Relaxed point defects in RuOsSi2 (Fm-3m)

Each is one defect in a periodic cell, named by the atoms that it adds and removes. Nearby atoms may have rearranged, and its site needn't be the most stable one. Unless it was free, the lattice is the bulk crystal's, which may come from another functional.

One interstitial H atom (HOs8Ru8Si16), relaxed in r2SCAN with the lattice free:
33
Lattice="-5.8655 -0.0012 5.8703 -5.8643 5.868 0 -5.8655 -0.0012 -5.8703" pbc="T T T"
Si -7.346 1.477 -4.428
Si -10.269 4.403 -4.42
Os -5.891 0 -2.943
Os -8.813 2.945 -2.948
Si -10.362 1.481 -1.623
Si -7.311 1.478 -1.503
Si -4.399 1.478 -1.47
Si -13.203 4.395 -1.482
Si -10.27 4.421 -1.489
Si -7.337 4.427 -1.485
Ru -11.716 0.003 -0.019
Ru -5.86 0.011 -0.019
Os -2.928 0.027 -0.019
H -9.468 1.484 -0.019
Os -11.715 2.946 -0.019
Os -5.859 2.944 -0.019
Ru -8.769 3.015 -0.019
Os -14.637 5.82 -0.019
Si -4.399 1.478 1.431
Si -13.203 4.395 1.443
Si -7.337 4.427 1.446
Si -7.311 1.478 1.464
Si -10.27 4.421 1.451
Si -10.362 1.481 1.585
Ru -8.816 0.01 2.907
Os -5.891 0 2.905
Ru -2.95 0.012 2.925
Os -8.813 2.945 2.909
Ru -11.754 2.954 2.925
Ru -5.889 2.955 2.906
Si -7.346 1.477 4.389
Si -10.269 4.403 4.381
Ru -8.792 2.932 5.851
